Relaxed surfaces of K2BeSnSe4 (I-42m)

Miller indices refer to the conventional cell with roughly a = 8.0 Å, c = 6.2 Å. A slab's termination, or an adsorbate's site, needn't be the most stable one. Unless it was free, the lattice is the bulk crystal's, which may come from another functional.

A (110) slab (3 Be, 6 K, 12 Se and 3 Sn atoms), relaxed in r2SCAN+rVV10:
24
Lattice="6.4451 0 0 3.2225 5.6393 0 0 0 32.4778" pbc="T T F"
K 6.393 2.806 8.086
Se 8.225 5.555 8.747
Sn 3.241 0.031 10.582
Se 1.435 1.794 10.642
Se 4.679 3.85 10.559
Be 3.234 5.614 10.595
Se 5.008 0.012 12.392
K 3.229 2.834 13.408
K 6.444 2.84 13.423
Se 1.78 0.015 14.428
Be 3.224 0.012 16.239
Sn 6.449 0.015 16.239
Se 4.667 1.822 16.239
Se 7.893 3.844 16.239
Se 1.78 0.015 18.049
K 3.229 2.834 19.07
K 6.444 2.84 19.055
Se 5.008 0.012 20.085
Se 1.435 1.794 21.836
Sn 3.241 0.031 21.896
Se 4.679 3.85 21.919
Be 3.234 5.614 21.883
Se 8.225 5.555 23.731
K 6.393 2.806 24.392

A (213) slab (12 Be, 24 K, 48 Se and 12 Sn atoms), relaxed in r2SCAN+rVV10 with the first 38 atoms held:
96
Lattice="12.9902 0 0 1.5989 17.1476 0 0 0 26.6708" pbc="T T F"
Se 5.641 0.351 11.53
Se 12.136 0.351 11.53
Se 3.886 6.078 11.461
Se 10.381 6.078 11.461
Se 2.481 13.621 11.504
Se 8.976 13.621 11.504
Be 1.599 6.02 11.812
Be 8.094 6.02 11.812
K 5.646 14.594 11.812
K 12.141 14.594 11.812
K 4.047 3.01 12.732
K 10.542 3.01 12.732
Sn 1.599 11.584 12.732
Sn 8.094 11.584 12.732
Se 0.882 4.031 12.754
Se 7.377 4.031 12.754
Se 2.287 0.058 13.301
Se 8.782 0.058 13.301
Se 0.882 7.601 13.345
Se 7.377 7.601 13.345
Se 5.641 11.478 13.37
Se 12.136 11.478 13.37
Be 0 0 13.652
Be 6.495 0 13.652
K 4.047 8.574 13.652
K 10.542 8.574 13.652
Sn 6.495 5.564 14.573
Sn 12.99 5.564 14.573
K 4.047 14.138 14.573
K 10.542 14.138 14.573
Se 7.377 15.158 14.594
Se 13.872 15.158 14.594
Se 2.287 11.186 15.141
Se 8.782 11.186 15.141
Se 5.778 1.58 15.185
Se 12.274 1.58 15.185
Se 4.042 5.458 15.21
Se 10.537 5.458 15.21
Se 5.539 0.955 7.572
Se 3.917 8.5 7.61
Se 10.474 8.544 7.638
K 7.156 9.858 7.775
K 13.703 9.977 7.788
Be 7.522 0.822 8.366
K 7.195 14.872 8.629
Be 3.778 0.785 8.803
K 13.768 15.065 8.846
Se 10.169 16.075 8.925
Se 4.142 16.102 9.089
Se 5.405 12.186 9.338
Se 11.946 12.302 9.368
Se 8.647 2.444 9.452
Sn 2.994 7.305 9.485
Sn 9.507 7.383 9.519
K 5.723 3.669 9.574
Se 2.623 2.472 9.676
K 12.393 3.509 9.713
Se 0.651 6.555 9.731
Se 7.17 6.61 9.72
Be 3.636 12.056 10.366
Be 10.156 12.099 10.365
Se 2.548 10.105 10.814
Se 9.066 10.126 10.791
Sn 8.076 0.439 10.944
Sn 1.622 0.468 10.931
K 5.782 9.297 10.889
K 12.295 9.315 10.863
Be 6.548 11.079 15.454
Be 13.045 11.068 15.451
K 2.525 2.471 15.782
K 8.943 2.445 15.937
Se 5.94 9.033 16.326
Se 12.494 9.002 16.295
Sn 12.912 16.706 16.419
Sn 6.537 16.696 16.457
Se 0.692 5.052 16.928
Se 12.236 12.638 16.949
Se 5.744 12.675 16.933
Be 11.528 4.573 17.034
Se 7.151 5.077 16.959
Se 4.102 16.557 17.004
Be 4.993 4.615 17.059
Sn 4.515 10.613 17.55
Sn 11.104 10.529 17.614
Se 10.524 16.501 17.609
K 2.339 13.667 17.742
K 8.83 13.436 17.885
K 2.963 7.047 18.091
K 9.516 6.93 18.16
Se 8.067 16.466 18.492
Se 10.584 3.686 18.616
Se 3.982 3.777 18.627
K 0.695 2.413 18.829
K 7.018 2.508 19.032
Se 2.637 10.396 19.019
Se 9.258 10.227 19.103

A (301) slab (5 Be, 10 K, 20 Se and 5 Sn atoms), relaxed in r2SCAN+rVV10 with the first 15 atoms held:
40
Lattice="7.9751 0 0 3.9876 10.4577 0 0 0 27.7554" pbc="T T F"
K 3.988 5.958 11.971
Be 7.975 5.958 11.971
Se 6.696 4.135 12.603
Se 5.267 0.611 12.695
K 3.988 8.937 13.2
Sn 7.975 8.937 13.2
Se 9.254 6.805 13.704
Se 2.708 3.282 13.797
Be 3.988 1.459 14.428
K 7.975 1.459 14.428
Se 6.696 10.093 15.06
Se 5.267 6.569 15.153
Sn 3.988 4.438 15.657
K 7.975 4.438 15.657
Se 5.267 2.306 16.162
K 8.004 4.626 7.379
Se 5.523 9.85 7.741
Se 5.108 5.386 8.443
Se 6.822 1.887 8.832
Sn 5.019 7.758 8.981
Be 0.18 0.147 9.47
K 8.268 10.113 9.466
Se 10.984 8.702 10.13
Se 9.295 5.133 10.239
K 4.065 2.966 10.729
Sn 8.035 3.007 10.792
Se 1.434 0.926 11.215
Se 6.734 7.725 11.237
Se 10.583 9.194 16.265
Be 3.933 7.402 16.882
K 7.874 7.412 17.083
Se 2.638 5.597 17.427
Se 1.178 1.959 17.52
Sn 11.852 10.323 18.159
K 3.857 0.392 18.311
Se 5.174 8.218 18.665
Be 7.509 2.819 18.821
Se 7.088 4.822 18.835
Se 6.591 1.129 19.927
K 4.34 5.322 20.112

A (201) slab (7 Be, 14 K, 28 Se and 7 Sn atoms), relaxed in r2SCAN+rVV10:
56
Lattice="7.9751 0 0 0 15.1578 0 0 0 26.3891" pbc="T T F"
K 0.226 0.578 6.788
Se 1.295 3.612 7.789
K 3.623 6.309 7.834
Se 0.747 7.434 8.029
Se 2.772 10.713 7.972
Se 3.046 0.069 8.095
Be 0.252 5.51 8.463
Sn 3.256 12.936 8.911
K 7.87 10.44 9.29
Se 6.763 0.566 9.63
Se 5.292 8.409 9.561
K 3.998 2.883 9.71
Sn 0.039 2.757 9.849
Se 6.646 4.889 9.922
Be 3.998 10.22 9.876
Se 5.234 12.185 10.246
Se 1.354 13.305 11.064
K 0.094 7.63 11.281
Be 0.09 0.078 11.443
Se 2.723 5.404 11.357
K 4.119 0.112 11.548
Sn 3.994 7.585 11.556
Se 2.677 9.751 11.713
Se 1.347 1.941 11.846
Se 5.296 2.951 12.834
Se 6.879 10.234 13.091
K 0.007 4.838 13.195
Be 3.996 4.838 13.195
Sn 0.153 12.417 13.195
K 4.061 12.417 13.195
Se 6.879 14.6 13.298
Se 5.296 6.726 13.555
Se 1.347 7.736 14.543
Se 2.677 15.084 14.676
Sn 3.994 2.092 14.833
K 4.119 9.565 14.841
Be 0.09 9.599 14.946
Se 2.723 4.273 15.032
K 0.094 2.047 15.108
Se 1.354 11.53 15.325
Se 5.234 12.65 16.143
Se 6.646 4.788 16.467
Sn 0.039 6.92 16.54
Be 3.998 14.614 16.513
K 3.998 6.794 16.679
Se 5.292 1.268 16.828
Se 6.763 9.111 16.759
K 7.87 14.395 17.099
Sn 3.256 11.899 17.478
Be 0.252 4.167 17.926
Se 3.046 9.608 18.294
Se 0.747 2.243 18.36
Se 2.772 14.122 18.417
K 3.623 3.368 18.555
Se 1.295 6.065 18.6
K 0.226 9.098 19.601

A (101) slab (6 Be, 12 K, 24 Se and 6 Sn atoms), relaxed in r2SCAN+rVV10:
48
Lattice="7.9751 0 0 0 10.2539 0 0 0 30.5983" pbc="T T F"
K 6.35 2.028 7.641
Sn 0.919 8.093 8.341
Se 5.08 4.974 8.364
Se 1.295 0.395 8.474
Se 3.409 3.416 9.183
Se 6.856 8.379 9.909
K 0.151 4.769 10.054
K 4.048 9.953 10.1
Be 0.027 0.034 10.321
Be 4.124 5.238 10.302
Se 2.682 6.988 10.593
Se 6.643 1.869 10.747
Se 5.27 5.098 12.233
Se 1.343 10.171 12.252
K 3.91 2.091 12.576
K 7.935 7.136 12.701
Sn 3.963 7.19 12.838
Sn 0 1.962 12.891
Se 1.242 4.123 13.348
Se 5.231 9.303 13.384
Se 6.672 2.124 15.042
Se 2.68 7.282 15.012
Be 7.947 4.032 15.301
K 3.958 4.057 15.278
Be 3.96 9.197 15.297
K 7.945 9.172 15.32
Se 2.684 0.851 15.556
Se 6.668 5.947 15.586
Se 1.244 3.926 17.215
Se 5.229 9.106 17.251
Sn 3.988 1.013 17.707
Sn 7.951 6.039 17.76
K 3.947 6.093 17.898
K 7.898 0.884 18.022
Se 5.33 3.058 18.346
Se 1.283 8.131 18.365
Se 2.655 1.107 19.851
Se 6.669 6.241 20.005
Be 4.015 2.941 20.277
Be 0.136 7.991 20.296
K 0.061 3.276 20.498
K 4.139 8.46 20.544
Se 2.868 4.85 20.689
Se 7.397 9.813 21.416
Se 5.282 2.581 22.124
Se 1.092 8.255 22.235
Sn 4.906 5.136 22.257
K 2.363 0.947 22.958

A (111) slab (5 Be, 10 K, 20 Se and 5 Sn atoms), relaxed in r2SCAN+rVV10 with the first 14 atoms held:
40
Lattice="10.2539 0 0 -4.051 9.4197 0 0 0 26.3607" pbc="T T F"
Se 6.116 2.725 12.024
K 3.101 1.334 12.215
Sn 8.228 1.334 12.215
Be 1.076 6.044 12.215
K 6.203 6.044 12.215
Se 2.979 4.791 12.625
Se -0.827 5.13 13.166
Se 1.163 8.152 13.166
Se -3.062 8.769 14.146
K 1.076 2.668 14.337
Be 6.203 2.668 14.337
Sn -0.95 7.377 14.337
K 4.177 7.377 14.337
Se 8.106 1.415 14.747
K 0.189 2.565 7.89
K 3.921 8.233 7.89
Se 7.093 2.081 8.13
Se -3.194 8.855 8.355
Be 5.392 3.202 8.559
Se 3.328 2.418 8.959
Se 5.296 5.408 8.959
Se 1.05 6.061 9.83
K -1.936 4.611 9.99
K 1.202 9.376 9.99
Sn 3.149 4.679 10.09
Se -2.125 8.152 10.38
Be -3.986 9.377 10.375
Se 0.118 2.102 11.103
Se 4.319 8.481 11.103
Se 4.344 1.711 15.258
Se 6.347 4.753 15.258
Sn 4.064 4.076 15.938
Se 2.077 5.384 16.342
Be -2.95 8.694 16.486
K -1.043 4.21 16.87
Se -1.035 7.434 16.855
K 1.924 8.715 16.87
Se 1.237 1.37 17.334
Se 5.433 7.742 17.334
Sn 9.062 0.785 17.746

A (312) slab (6 Be, 12 K, 24 Se and 6 Sn atoms), relaxed in r2SCAN+rVV10 with the first 18 atoms held:
48
Lattice="6.4951 0 0 0.0997 15.889 0 0 0 27.4764" pbc="T T F"
K 0.849 4.958 11.752
K 4.147 12.902 11.752
Se 0.854 1.516 12.286
Se 4.014 4.342 12.567
Sn 4.896 1.971 12.745
Be 1.699 9.915 12.745
Se 5.906 10.166 12.998
Se 2.415 7.748 13.129
K 5.745 6.928 13.738
K 2.548 14.873 13.738
Se 2.553 11.431 14.272
Se 5.712 14.258 14.553
Be 3.297 3.942 14.731
Sn 0.1 11.886 14.731
Se 1.01 4.193 14.984
Se 4.014 1.774 15.115
K 0.849 0.955 15.724
K 4.147 8.899 15.724
K 4.534 1.145 7.523
Se 4.256 13.542 8.111
Se 0.939 0.627 8.597
Se 5.593 3.841 8.989
Se 2.605 6.272 9.024
Sn 2.37 14.534 9.221
Be 4.74 5.712 9.316
K 5.89 10.606 9.521
K 2.484 3.163 9.703
Se 5.723 7.451 10.357
Se 2.459 10.369 10.593
Be 0.058 0.077 10.718
Sn 3.26 7.97 10.748
Se 4.273 0.238 10.914
Se 0.891 13.798 11.084
Se 4.168 5.411 16.258
Se 0.846 8.28 16.463
Sn 1.735 5.922 16.69
Be 5.113 13.762 16.703
Se 2.777 14.057 16.935
Se 5.764 11.664 17.103
K 5.828 3.057 17.836
Sn 3.577 0.176 18.055
K 2.396 10.862 18.237
Se 6.007 15.305 18.23
Be 6.227 7.657 18.294
Se 2.592 2.299 18.692
Se 0.703 5.751 19.03
Se 4.546 8.533 19.039
K 3.847 5.656 19.887
